Relaxed structures from a DFT study of H2O adsorbed on hydroxylated monoclinic ZrO2(-111), with 4.5 bridging OH per nm²

They can include metastable forms and reference structures, such as a clean host or a free molecule. Learned potentials proposed many of the starting structures, and made any amorphous part.

A slab (H14O79Zr36), relaxed in r2SCAN+rVV10 with the first 45 atoms held:
129
Lattice="11.9703 0 0 -4.9808 11.1149 0 0 0 27" pbc="T T F"
H 0.136 2.003 5.001
H 6.455 5.707 5.001
H 0.808 9.414 5
H 7.439 2.711 5.131
H 1.79 6.416 5.131
H -3.862 10.115 5.135
O -0.314 2.757 5.399
O 6.005 6.461 5.4
O 0.357 10.167 5.4
O 7.946 3.331 5.665
O 2.297 7.037 5.664
O -3.355 10.739 5.665
O 10.665 0.424 6.316
O 5.014 4.129 6.315
O -0.636 7.834 6.316
O 4.149 0.677 6.63
O 8.146 0.699 6.563
Zr 9.684 2.355 6.648
O -1.501 4.382 6.631
O 2.496 4.404 6.561
Zr 4.033 6.059 6.648
O -3.155 8.109 6.562
O 4.819 8.087 6.63
Zr -1.617 9.764 6.647
Zr 3.741 2.632 7.046
Zr -1.91 6.337 7.046
Zr 4.411 10.042 7.046
Zr 6.226 0.108 7.101
Zr 0.575 3.813 7.1
Zr 6.894 7.518 7.101
O 1.75 2.014 7.175
O 8.07 5.719 7.178
O 2.42 9.424 7.178
Zr 0.501 0.4 7.405
Zr 6.821 4.106 7.405
Zr 1.17 7.811 7.405
O 5.89 2.14 7.743
O 0.24 5.845 7.743
O 6.559 9.55 7.743
O -0.659 2.231 8.026
O 5.661 5.936 8.027
O 0.011 9.641 8.027
O 8.57 3.07 8.241
O 2.919 6.775 8.241
O -2.731 10.48 8.24
O 3.792 3 8.993
O -1.851 6.724 8.988
O 4.469 10.433 8.977
O 6.676 0.201 9.313
O 1.038 3.894 9.326
O 7.354 7.597 9.309
O 0.247 0.319 9.545
O 6.561 4.021 9.544
O 0.908 7.721 9.544
Zr 5.556 2.034 9.846
Zr 6.234 9.438 9.837
Zr -0.091 5.738 9.852
O 4.245 0.461 10.049
O -1.403 4.173 10.009
O 4.919 7.87 10.013
Zr -0.28 2.338 10.177
Zr 6.037 6.042 10.169
Zr 0.394 9.745 10.163
Zr 8.621 3.564 10.256
Zr 2.972 7.255 10.252
Zr -2.684 10.954 10.281
O 9.743 1.735 10.42
O 4.087 5.423 10.409
O -1.552 9.138 10.438
Zr 8.424 0.166 10.566
Zr 2.772 3.86 10.596
Zr -2.878 7.571 10.58
O 2.465 9.282 10.849
O 1.783 1.855 10.912
O 8.101 5.586 10.884
O 7.304 2.004 11.106
O 1.65 5.698 11.116
O -4.002 9.401 11.084
O 4.546 2.893 11.45
O 5.198 10.301 11.41
O -1.111 6.599 11.451
O -0.226 2.85 12.199
O 6.087 6.503 12.195
O 0.482 10.223 12.188
O 8.995 3.675 12.393
O 3.349 7.359 12.386
O -2.323 11.038 12.496
O 8.101 0.051 12.667
O 2.438 3.753 12.698
O -3.199 7.471 12.689
Zr 1.514 1.771 13.049
Zr 7.839 5.488 13.026
Zr 2.228 9.172 12.995
O 0.244 0.176 13.246
O 0.928 7.596 13.24
Zr 7.795 2.098 13.31
O 6.592 3.882 13.288
Zr 2.101 5.791 13.329
Zr 5.25 10.671 13.344
Zr 4.59 3.27 13.39
Zr -1.064 7.012 13.392
Zr -3.57 9.465 13.359
O 6.434 8.869 13.738
O 5.86 1.487 13.831
O 9.833 1.527 13.777
Zr -1.344 3.569 13.788
O 4.176 5.216 13.806
Zr 4.966 7.255 13.78
Zr -0.561 11.01 13.773
O 0.179 5.222 13.877
O -1.505 8.977 13.919
O 3.321 1.75 14.112
O -2.327 5.493 14.113
O 3.984 9.183 14.122
O 1.184 9.946 14.733
O 0.37 2.57 14.769
O 6.717 6.296 14.764
O 8.676 3.155 15.027
O 2.986 6.86 15.019
H 7.231 6.912 15.297
H 1.703 10.546 15.278
H 0.888 3.135 15.351
H 8.22 3.904 15.427
H 2.539 7.624 15.401
O -3.409 10.081 15.369
H -4.125 10.629 15.702
H -2.083 10.517 15.868
O -1.089 10.807 15.959
H -0.617 10.013 16.233

A slab (H14O79Zr36), relaxed in r2SCAN+rVV10 with the first 45 atoms held:
129
Lattice="11.9703 0 0 -4.9808 11.1149 0 0 0 27" pbc="T T F"
H 0.136 2.003 5.001
H 6.455 5.707 5.001
H 0.808 9.414 5
H 7.439 2.711 5.131
H 1.79 6.416 5.131
H -3.862 10.115 5.135
O -0.314 2.757 5.399
O 6.005 6.461 5.4
O 0.357 10.167 5.4
O 7.946 3.331 5.665
O 2.297 7.037 5.664
O -3.355 10.739 5.665
O 10.665 0.424 6.316
O 5.014 4.129 6.315
O -0.636 7.834 6.316
O 4.149 0.677 6.63
O 8.146 0.699 6.563
Zr 9.684 2.355 6.648
O -1.501 4.382 6.631
O 2.496 4.404 6.561
Zr 4.033 6.059 6.648
O -3.155 8.109 6.562
O 4.819 8.087 6.63
Zr -1.617 9.764 6.647
Zr 3.741 2.632 7.046
Zr -1.91 6.337 7.046
Zr 4.411 10.042 7.046
Zr 6.226 0.108 7.101
Zr 0.575 3.813 7.1
Zr 6.894 7.518 7.101
O 1.75 2.014 7.175
O 8.07 5.719 7.178
O 2.42 9.424 7.178
Zr 0.501 0.4 7.405
Zr 6.821 4.106 7.405
Zr 1.17 7.811 7.405
O 5.89 2.14 7.743
O 0.24 5.845 7.743
O 6.559 9.55 7.743
O -0.659 2.231 8.026
O 5.661 5.936 8.027
O 0.011 9.641 8.027
O 8.57 3.07 8.241
O 2.919 6.775 8.241
O -2.731 10.48 8.24
O 3.793 2.995 9
O -1.842 6.728 8.986
O 4.456 10.427 8.984
O 6.685 0.2 9.316
O 1.042 3.893 9.329
O 7.344 7.594 9.306
O 0.247 0.326 9.542
O 6.563 4.016 9.548
O 0.913 7.718 9.541
Zr 5.561 2.027 9.85
Zr -0.088 5.734 9.859
Zr 6.212 9.451 9.86
O 4.247 0.462 10.038
O -1.403 4.182 10.009
O 4.915 7.871 10.045
Zr 0.405 9.74 10.125
Zr -0.278 2.339 10.174
Zr 6.042 6.038 10.164
Zr 8.621 3.568 10.256
Zr 2.971 7.244 10.258
Zr -2.686 10.956 10.274
O 9.738 1.752 10.407
O 4.08 5.416 10.4
O -1.54 9.14 10.436
Zr 8.448 0.165 10.602
Zr 2.775 3.849 10.609
Zr -2.876 7.574 10.561
O 1.782 1.851 10.92
O 8.107 5.598 10.878
O 2.458 9.275 10.874
O 7.307 2 11.125
O 1.649 5.688 11.128
O -4 9.397 11.057
O 5.215 10.366 11.432
O 4.551 2.88 11.471
O -1.097 6.616 11.459
O 0.481 10.256 12.145
O -0.211 2.857 12.184
O 6.069 6.426 12.185
O 8.974 3.703 12.392
O 3.321 7.348 12.398
O -2.361 11.016 12.465
O 8.082 0.032 12.713
O 2.439 3.728 12.726
O -3.171 7.483 12.672
Zr 7.821 5.495 13.031
Zr 2.228 9.167 13.017
Zr 1.499 1.77 13.062
Zr 7.794 2.109 13.317
Zr 2.09 5.776 13.347
O 0.907 7.619 13.283
Zr -3.628 9.429 13.335
O 0.277 0.152 13.381
Zr 4.588 3.244 13.417
O 6.589 3.885 13.355
Zr -1.077 7.027 13.402
Zr 5.231 10.669 13.449
O 6.353 8.814 13.463
O 9.823 1.562 13.702
Zr -0.565 10.962 13.658
O 5.859 1.481 13.847
Zr -1.35 3.593 13.768
O 0.148 5.23 13.809
O 4.177 5.196 13.805
Zr 4.957 7.238 13.76
O -1.535 9.074 14.015
O 3.323 1.666 14.135
O -2.337 5.524 14.119
O 3.946 9.156 14.169
O 1.084 9.987 14.743
O 0.305 2.567 14.765
O 6.741 6.398 14.752
O 8.717 3.156 15.035
O 2.965 6.82 15.03
H 7.251 7.11 15.171
H 1.604 10.649 15.212
H -0.01 1.803 15.267
H 2.508 7.573 15.421
O -3.912 9.235 15.415
H 8.275 3.905 15.451
H 6.79 10.114 15.727
O 5.947 10.685 15.706
H -3.111 9.279 15.946
H 5.332 10.282 16.326

A slab (H14O79Zr36), relaxed in r2SCAN+rVV10 with the first 45 atoms held:
129
Lattice="11.9703 0 0 -4.9808 11.1149 0 0 0 27" pbc="T T F"
H 0.136 2.003 5.001
H 6.455 5.707 5.001
H 0.808 9.414 5
H 7.439 2.711 5.131
H 1.79 6.416 5.131
H -3.862 10.115 5.135
O -0.314 2.757 5.399
O 6.005 6.461 5.4
O 0.357 10.167 5.4
O 7.946 3.331 5.665
O 2.297 7.037 5.664
O -3.355 10.739 5.665
O 10.665 0.424 6.316
O 5.014 4.129 6.315
O -0.636 7.834 6.316
O 4.149 0.677 6.63
O 8.146 0.699 6.563
Zr 9.684 2.355 6.648
O -1.501 4.382 6.631
O 2.496 4.404 6.561
Zr 4.033 6.059 6.648
O -3.155 8.109 6.562
O 4.819 8.087 6.63
Zr -1.617 9.764 6.647
Zr 3.741 2.632 7.046
Zr -1.91 6.337 7.046
Zr 4.411 10.042 7.046
Zr 6.226 0.108 7.101
Zr 0.575 3.813 7.1
Zr 6.894 7.518 7.101
O 1.75 2.014 7.175
O 8.07 5.719 7.178
O 2.42 9.424 7.178
Zr 0.501 0.4 7.405
Zr 6.821 4.106 7.405
Zr 1.17 7.811 7.405
O 5.89 2.14 7.743
O 0.24 5.845 7.743
O 6.559 9.55 7.743
O -0.659 2.231 8.026
O 5.661 5.936 8.027
O 0.011 9.641 8.027
O 8.57 3.07 8.241
O 2.919 6.775 8.241
O -2.731 10.48 8.24
O 3.796 3.015 8.98
O -1.86 6.7 8.995
O 4.47 10.43 8.987
O 6.683 0.185 9.308
O 1.026 3.905 9.313
O 7.357 7.596 9.326
O 0.24 0.311 9.544
O 6.568 4.026 9.542
O 0.91 7.723 9.545
Zr 5.563 2.028 9.836
Zr -0.093 5.736 9.848
Zr 6.229 9.442 9.854
O 4.252 0.462 10.03
O 4.918 7.879 10.018
O -1.406 4.165 10.055
Zr -0.272 2.333 10.158
Zr 6.04 6.042 10.173
Zr 0.388 9.743 10.17
Zr 8.616 3.543 10.283
Zr 2.969 7.266 10.258
Zr -2.679 10.957 10.256
O 9.748 1.731 10.44
O 4.088 5.444 10.408
O -1.565 9.125 10.403
Zr 8.422 0.163 10.575
Zr 2.776 3.874 10.572
Zr -2.878 7.562 10.598
O 1.8 1.87 10.855
O 8.099 5.554 10.92
O 2.453 9.288 10.883
O 7.294 1.994 11.082
O 1.652 5.706 11.112
O -3.999 9.4 11.115
O 4.563 2.937 11.412
O 5.208 10.312 11.445
O -1.104 6.596 11.452
O -0.184 2.817 12.178
O 6.092 6.523 12.197
O 0.429 10.176 12.193
O 3.341 7.369 12.397
O -2.306 11.061 12.391
O 8.936 3.633 12.514
O 8.099 0.054 12.679
O 2.456 3.75 12.667
O -3.217 7.449 12.7
Zr 1.555 1.761 13.006
Zr 2.182 9.188 13.028
Zr 7.828 5.484 13.061
O 0.258 0.176 13.241
Zr 2.146 5.793 13.328
O 0.945 7.579 13.31
Zr -3.558 9.485 13.337
Zr 7.725 2.018 13.379
Zr 4.58 3.247 13.356
Zr -1.056 6.97 13.393
Zr 5.253 10.718 13.387
O 6.595 3.864 13.482
O 5.728 1.431 13.658
Zr -1.232 3.573 13.76
O 0.208 5.191 13.847
O 4.182 5.218 13.806
Zr 4.973 7.29 13.783
O -1.473 8.912 13.806
O 6.477 8.909 13.806
Zr -0.693 10.947 13.776
O 9.811 1.59 13.873
O 3.305 1.777 14.141
O -2.326 5.454 14.127
O 3.984 9.21 14.113
O 0.473 2.534 14.708
O 6.659 6.308 14.784
O 1.078 10.024 14.761
O 3.043 6.867 15.035
O -2.669 10.554 15.019
H 1.617 10.663 15.245
H 6.348 5.526 15.255
H 1.857 0.192 15.414
H 0.928 3.024 15.397
H 2.593 7.622 15.434
O 7.805 2.051 15.473
H 6.992 2.264 15.937
H 9.114 2.829 15.879
O 9.927 3.443 15.904
H 9.581 4.325 16.087

A slab (H14O79Zr36), relaxed in r2SCAN+rVV10 with the first 45 atoms held:
129
Lattice="11.9703 0 0 -4.9808 11.1149 0 0 0 27" pbc="T T F"
H 0.136 2.003 5.001
H 6.455 5.707 5.001
H 0.808 9.414 5
H 7.439 2.711 5.131
H 1.79 6.416 5.131
H -3.862 10.115 5.135
O -0.314 2.757 5.399
O 6.005 6.461 5.4
O 0.357 10.167 5.4
O 7.946 3.331 5.665
O 2.297 7.037 5.664
O -3.355 10.739 5.665
O 10.665 0.424 6.316
O 5.014 4.129 6.315
O -0.636 7.834 6.316
O 4.149 0.677 6.63
O 8.146 0.699 6.563
Zr 9.684 2.355 6.648
O -1.501 4.382 6.631
O 2.496 4.404 6.561
Zr 4.033 6.059 6.648
O -3.155 8.109 6.562
O 4.819 8.087 6.63
Zr -1.617 9.764 6.647
Zr 3.741 2.632 7.046
Zr -1.91 6.337 7.046
Zr 4.411 10.042 7.046
Zr 6.226 0.108 7.101
Zr 0.575 3.813 7.1
Zr 6.894 7.518 7.101
O 1.75 2.014 7.175
O 8.07 5.719 7.178
O 2.42 9.424 7.178
Zr 0.501 0.4 7.405
Zr 6.821 4.106 7.405
Zr 1.17 7.811 7.405
O 5.89 2.14 7.743
O 0.24 5.845 7.743
O 6.559 9.55 7.743
O -0.659 2.231 8.026
O 5.661 5.936 8.027
O 0.011 9.641 8.027
O 8.57 3.07 8.241
O 2.919 6.775 8.241
O -2.731 10.48 8.24
O 3.79 2.997 8.994
O -1.849 6.725 8.988
O 4.468 10.428 8.979
O 6.676 0.201 9.312
O 1.037 3.891 9.327
O 7.354 7.596 9.308
O 0.248 0.321 9.543
O 6.56 4.019 9.545
O 0.909 7.722 9.544
Zr 5.556 2.031 9.846
Zr 6.233 9.439 9.838
Zr -0.091 5.738 9.854
O -1.401 4.173 10.016
O 4.921 7.872 10.022
O 4.244 0.46 10.051
Zr -0.281 2.337 10.175
Zr 6.038 6.04 10.17
Zr 0.398 9.743 10.16
Zr 8.62 3.563 10.258
Zr 2.972 7.256 10.254
Zr -2.684 10.953 10.283
O 9.74 1.738 10.41
O 4.085 5.422 10.407
O -1.551 9.139 10.442
Zr 8.425 0.169 10.57
Zr 2.772 3.857 10.596
Zr -2.878 7.571 10.578
O 1.778 1.85 10.92
O 8.103 5.585 10.882
O 2.47 9.283 10.85
O 7.3 2.002 11.109
O 1.652 5.698 11.112
O -4.003 9.402 11.081
O 5.221 10.334 11.413
O 4.542 2.888 11.45
O -1.112 6.598 11.45
O -0.234 2.822 12.204
O 6.083 6.481 12.193
O 0.489 10.233 12.179
O 8.986 3.667 12.393
O 3.355 7.364 12.387
O -2.342 11.044 12.515
O 8.104 0.05 12.666
O 2.433 3.753 12.697
O -3.2 7.464 12.685
Zr 7.836 5.483 13.026
Zr 2.231 9.177 13.003
Zr 1.504 1.772 13.06
O 0.928 7.593 13.21
Zr 7.787 2.092 13.319
O 6.588 3.88 13.298
Zr 2.098 5.793 13.324
O 0.267 0.163 13.388
Zr 4.587 3.272 13.389
Zr -1.059 7.014 13.393
Zr -3.574 9.435 13.371
Zr 5.251 10.668 13.356
O 6.405 8.85 13.673
O 5.847 1.492 13.841
O 9.829 1.529 13.784
Zr -1.356 3.564 13.793
O 4.175 5.214 13.812
Zr 4.964 7.253 13.777
Zr -0.56 10.987 13.762
O 0.181 5.226 13.876
O -1.489 8.994 13.881
O 3.311 1.767 14.141
O -2.325 5.489 14.105
O 3.979 9.192 14.139
O 1.148 9.941 14.703
O 0.375 2.614 14.781
O 6.73 6.316 14.761
O 8.673 3.158 15.031
O 2.971 6.86 15.016
H 0.879 3.268 15.276
H 7.261 6.953 15.256
H 8.22 3.91 15.43
H 2.517 7.614 15.407
H 1.591 10.411 15.413
O -3.487 9.575 15.457
H -4.279 9.88 15.906
H -2.172 10.282 15.869
O -1.333 10.871 15.912
H 3.315 0.646 16.084
